Relaxed crystal structures

AgCuAl2Te4 (I-4), relaxed in HSEsol:
{"group": "I-4", "cell": {"a": 6.139, "c": 11.997}, "sites": [["Ag", "2a", 0, 0, 0], ["Cu", "2c", 0, 0.5, 0.25], ["Al", "2b", 0, 0, 0.5], ["Al", "2d", 0, 0.5, 0.75], ["Te", "8g", 0.2384, 0.2434, 0.3697]]}

Ag4Cu4Al8OTe15 (P1), relaxed in HSEsol:
{"group": "P1", "cell": {"a": 8.746, "b": 13.381, "c": 8.666, "alpha": 70.81, "beta": 89.3, "gamma": 109.71}, "sites": [["Ag", "1a", 0, 0, 0], ["Ag", "1a", 0.2686, 0.5265, 0.2828], ["Ag", "1a", 0.5328, 0.0173, 0.4799], ["Ag", "1a", 0.7482, 0.5127, 0.7341], ["Cu", "1a", 0.8859, 0.2506, 0.6074], ["Cu", "1a", 0.1407, 0.7634, 0.8571], ["Cu", "1a", 0.4401, 0.2228, 0.1456], ["Cu", "1a", 0.6216, 0.7442, 0.3878], ["Al", "1a", 0.0085, 0.0073, 0.4877], ["Al", "1a", 0.391, 0.2571, 0.6275], ["Al", "1a", 0.2176, 0.4809, 0.7906], ["Al", "1a", 0.6301, 0.7537, 0.869], ["Al", "1a", 0.5175, 0.0067, -0.0041], ["Al", "1a", 0.9325, 0.2854, 0.0765], ["Al", "1a", 0.763, 0.5039, 0.244], ["Al", "1a", 0.1348, 0.7542, 0.3719], ["O", "1a", 0.1185, 0.3854, -0.0206], ["Te", "1a", 0.859, 0.1517, 0.3956], ["Te", "1a", 0.1931, 0.3696, 0.5859], ["Te", "1a", 0.3189, 0.1329, 0.4411], ["Te", "1a", 0.4497, 0.8736, 0.3039], ["Te", "1a", 0.0771, 0.6334, 0.685], ["Te", "1a", 0.4516, 0.8819, 0.8107], ["Te", "1a", 0.5313, 0.6204, 0.6994], ["Te", "1a", 0.7045, 0.3742, 0.5523], ["Te", "1a", 0.3308, 0.129, 0.9411], ["Te", "1a", 0.7111, 0.3801, 0.0611], ["Te", "1a", 0.824, 0.1398, 0.9196], ["Te", "1a", 0.9438, 0.8757, 0.7968], ["Te", "1a", 0.5907, 0.6347, 0.1841], ["Te", "1a", 0.9343, 0.8672, 0.3266], ["Te", "1a", 0.0695, 0.6403, 0.1689]]}

TlAg3Cu4Al8Te16 (I-4), relaxed in HSEsol:
{"group": "I-4", "cell": {"a": 8.792, "c": 24.066}, "sites": [["Tl", "2a", 0, 0, 0], ["Ag", "2b", 0, 0, 0.5], ["Ag", "2c", 0, 0.5, 0.25], ["Ag", "2d", 0, 0.5, 0.75], ["Cu", "8g", 0.2385, 0.2489, 0.3725], ["Al", "4e", 0, 0, 0.2463], ["Al", "4f", 0, 0.5, 0.5023], ["Al", "8g", 0.244, 0.7556, 0.3728], ["Te", "8g", 0, 0.244, 0.1839], ["Te", "8g", 0.0009, 0.2601, 0.4361], ["Te", "8g", 0.0026, 0.2824, 0.9244], ["Te", "8g", 0.0037, 0.7645, 0.6881]]}

CsAg3Cu4Al8Te16 (I-4), relaxed in r2SCAN:
{"group": "I-4", "cell": {"a": 8.97, "c": 24.184}, "sites": [["Cs", "2a", 0, 0, 0], ["Ag", "2b", 0, 0, 0.5], ["Ag", "2c", 0, 0.5, 0.25], ["Ag", "2d", 0, 0.5, 0.75], ["Cu", "8g", 0.2312, 0.2483, 0.3711], ["Al", "4e", 0, 0, 0.2443], ["Al", "4f", 0, 0.5, 0.5058], ["Al", "8g", 0.241, 0.7573, 0.3718], ["Te", "8g", 0.0003, 0.2451, 0.1833], ["Te", "8g", 0.0002, 0.2624, 0.4372], ["Te", "8g", 0.0027, 0.2934, 0.9172], ["Te", "8g", 0.0041, 0.769, 0.6896]]}

RbAg3Cu4Al8Te16 (I-4), relaxed in HSEsol:
{"group": "I-4", "cell": {"a": 8.844, "c": 24.002}, "sites": [["Rb", "2a", 0, 0, 0], ["Ag", "2b", 0, 0, 0.5], ["Ag", "2c", 0, 0.5, 0.25], ["Ag", "2d", 0, 0.5, 0.75], ["Cu", "8g", 0.2356, 0.2489, 0.3721], ["Al", "4e", 0, 0, 0.2453], ["Al", "4f", 0, 0.5, 0.504], ["Al", "8g", 0.2423, 0.757, 0.3722], ["Te", "8g", 0.0003, 0.261, 0.4368], ["Te", "8g", 0.0007, 0.2448, 0.1837], ["Te", "8g", 0.002, 0.2873, 0.9212], ["Te", "8g", 0.0041, 0.7664, 0.689]]}

KAg3Cu4Al8Te16 (I-4), relaxed in HSEsol:
{"group": "I-4", "cell": {"a": 8.811, "c": 24.004}, "sites": [["K", "2a", 0, 0, 0], ["Ag", "2b", 0, 0, 0.5], ["Ag", "2c", 0, 0.5, 0.25], ["Ag", "2d", 0, 0.5, 0.75], ["Cu", "8g", 0.2388, 0.2491, 0.3726], ["Al", "4e", 0, 0, 0.2461], ["Al", "4f", 0, 0.5, 0.5029], ["Al", "8g", 0.2437, 0.7562, 0.3727], ["Te", "8g", 0.0004, 0.2441, 0.1839], ["Te", "8g", 0.0009, 0.2604, 0.4363], ["Te", "8g", 0.0017, 0.2819, 0.9243], ["Te", "8g", 0.0041, 0.7649, 0.6882]]}

Ag4Cu4Al8Te15S (P1), relaxed in HSEsol:
{"group": "P1", "cell": {"a": 8.626, "b": 13.373, "c": 8.627, "alpha": 70.93, "beta": 89.88, "gamma": 108.91}, "sites": [["Ag", "1a", 0, 0, 0], ["Ag", "1a", 0.2419, 0.4882, 0.2261], ["Ag", "1a", 0.5041, 0.0113, 0.4865], ["Ag", "1a", 0.7475, 0.5026, 0.7447], ["Cu", "1a", 0.8772, 0.2535, 0.6154], ["Cu", "1a", 0.1295, 0.7552, 0.8708], ["Cu", "1a", 0.3509, 0.2677, 0.1067], ["Cu", "1a", 0.6171, 0.7457, 0.3752], ["Al", "1a", 0.0005, 0.0024, 0.4917], ["Al", "1a", 0.3731, 0.253, 0.6169], ["Al", "1a", 0.2404, 0.4916, 0.7658], ["Al", "1a", 0.6229, 0.7541, 0.8708], ["Al", "1a", 0.5031, 0.0076, -0.0027], ["Al", "1a", 0.8954, 0.2638, 0.1077], ["Al", "1a", 0.7498, 0.503, 0.2412], ["Al", "1a", 0.1263, 0.7478, 0.3746], ["S", "1a", 0.1731, 0.3715, 0.0361], ["Te", "1a", 0.8323, 0.1386, 0.421], ["Te", "1a", 0.1843, 0.3755, 0.5669], ["Te", "1a", 0.3055, 0.1392, 0.4149], ["Te", "1a", 0.4387, 0.8725, 0.3036], ["Te", "1a", 0.0739, 0.6296, 0.691], ["Te", "1a", 0.4366, 0.8802, 0.8149], ["Te", "1a", 0.5464, 0.628, 0.6868], ["Te", "1a", 0.6876, 0.3727, 0.5498], ["Te", "1a", 0.3234, 0.1371, 0.9325], ["Te", "1a", 0.6807, 0.3699, 0.0702], ["Te", "1a", 0.8133, 0.1363, 0.9253], ["Te", "1a", 0.9378, 0.8728, 0.8009], ["Te", "1a", 0.5649, 0.6283, 0.1832], ["Te", "1a", 0.928, 0.8651, 0.3245], ["Te", "1a", 0.0595, 0.6298, 0.1777]]}

Ag4Cu4Al8Te15Se (P1), relaxed in HSEsol:
{"group": "P1", "cell": {"a": 8.651, "b": 13.418, "c": 8.647, "alpha": 71.05, "beta": 89.93, "gamma": 108.87}, "sites": [["Ag", "1a", 0, 0, 0], ["Ag", "1a", 0.2452, 0.4936, 0.237], ["Ag", "1a", 0.5031, 0.0072, 0.4916], ["Ag", "1a", 0.7493, 0.5023, 0.7454], ["Cu", "1a", 0.8767, 0.2521, 0.619], ["Cu", "1a", 0.1284, 0.7537, 0.8719], ["Cu", "1a", 0.3662, 0.2599, 0.114], ["Cu", "1a", 0.6207, 0.7476, 0.3748], ["Al", "1a", 0.0008, 0.0017, 0.4947], ["Al", "1a", 0.3745, 0.252, 0.62], ["Al", "1a", 0.2445, 0.4948, 0.7602], ["Al", "1a", 0.6243, 0.7527, 0.8721], ["Al", "1a", 0.5026, 0.0048, -0.0018], ["Al", "1a", 0.8887, 0.2588, 0.114], ["Al", "1a", 0.7504, 0.5022, 0.2445], ["Al", "1a", 0.1266, 0.749, 0.3745], ["Se", "1a", 0.18, 0.3708, 0.0444], ["Te", "1a", 0.8298, 0.1356, 0.4269], ["Te", "1a", 0.1837, 0.373, 0.5704], ["Te", "1a", 0.3062, 0.1358, 0.4219], ["Te", "1a", 0.4389, 0.8717, 0.3044], ["Te", "1a", 0.0749, 0.6301, 0.6893], ["Te", "1a", 0.4357, 0.8762, 0.8184], ["Te", "1a", 0.5504, 0.629, 0.6849], ["Te", "1a", 0.6881, 0.3716, 0.5519], ["Te", "1a", 0.3239, 0.1341, 0.9341], ["Te", "1a", 0.6833, 0.3709, 0.0706], ["Te", "1a", 0.811, 0.1342, 0.9278], ["Te", "1a", 0.9381, 0.8718, 0.8026], ["Te", "1a", 0.5692, 0.6293, 0.1844], ["Te", "1a", 0.9302, 0.867, 0.3244], ["Te", "1a", 0.0584, 0.6306, 0.179]]}

LiAg3Cu4Al8Te16 (I-4), relaxed in HSEsol:
{"group": "I-4", "cell": {"a": 8.677, "c": 23.944}, "sites": [["Li", "2a", 0, 0, 0], ["Ag", "2b", 0, 0, 0.5], ["Ag", "2c", 0, 0.5, 0.25], ["Ag", "2d", 0, 0.5, 0.75], ["Cu", "8g", 0.2471, 0.2489, 0.1242], ["Al", "4e", 0, 0, 0.2506], ["Al", "4f", 0, 0.5, 0], ["Al", "8g", 0.2497, 0.7499, 0.1249], ["Te", "8g", 0.0005, 0.2559, 0.0637], ["Te", "8g", 0.0032, 0.2592, 0.5654], ["Te", "8g", 0.0025, 0.7596, 0.815], ["Te", "8g", 0.0035, 0.7584, 0.3157]]}

TlAg3Cu4Al8Te16 (P1), no spin, relaxed in HSEsol:
{"group": "P1", "cell": {"a": 8.786, "b": 8.696, "c": 13.426, "alpha": 72.35, "beta": 70.81, "gamma": 89.81}, "sites": [["Tl", "1a", 0.9588, 0.1294, 0.0717], ["Ag", "1a", 0.4969, 0.5079, 0.0023], ["Ag", "1a", 0.7514, 0.2545, 0.5011], ["Ag", "1a", 0.2449, 0.7524, 0.5032], ["Cu", "1a", 0.8846, 0.8772, 0.7585], ["Cu", "1a", 0.3973, 0.3826, 0.7428], ["Cu", "1a", 0.6235, 0.1205, 0.2497], ["Cu", "1a", 0.121, 0.605, 0.2576], ["Al", "1a", 0.748, 0.7609, 0.4997], ["Al", "1a", 0.2468, 0.2462, 0.5068], ["Al", "1a", 0.4981, 0.9952, -0.0012], ["Al", "1a", 0.0018, 0.5293, 0.9921], ["Al", "1a", 0.8712, 0.3851, 0.7448], ["Al", "1a", 0.3654, 0.8765, 0.7557], ["Al", "1a", 0.1328, 0.1193, 0.2515], ["Al", "1a", 0.6146, 0.6078, 0.2583], ["Te", "1a", 0.8174, 0.0608, 0.3665], ["Te", "1a", 0.8132, 0.5754, 0.3719], ["Te", "1a", 0.4285, 0.1839, 0.6309], ["Te", "1a", 0.9414, 0.1802, 0.6324], ["Te", "1a", 0.5704, 0.8237, 0.8657], ["Te", "1a", 0.5643, 0.3038, 0.8737], ["Te", "1a", 0.696, 0.4291, 0.1275], ["Te", "1a", 0.1738, 0.4312, 0.1278], ["Te", "1a", 0.0864, 0.3835, 0.8389], ["Te", "1a", 0.06, 0.8404, 0.8856], ["Te", "1a", 0.2049, 0.9097, 0.1403], ["Te", "1a", 0.6532, 0.9115, 0.1384], ["Te", "1a", 0.3196, 0.0729, 0.3726], ["Te", "1a", 0.3057, 0.5463, 0.3777], ["Te", "1a", 0.4444, 0.689, 0.6285], ["Te", "1a", 0.9208, 0.6954, 0.6299]]}
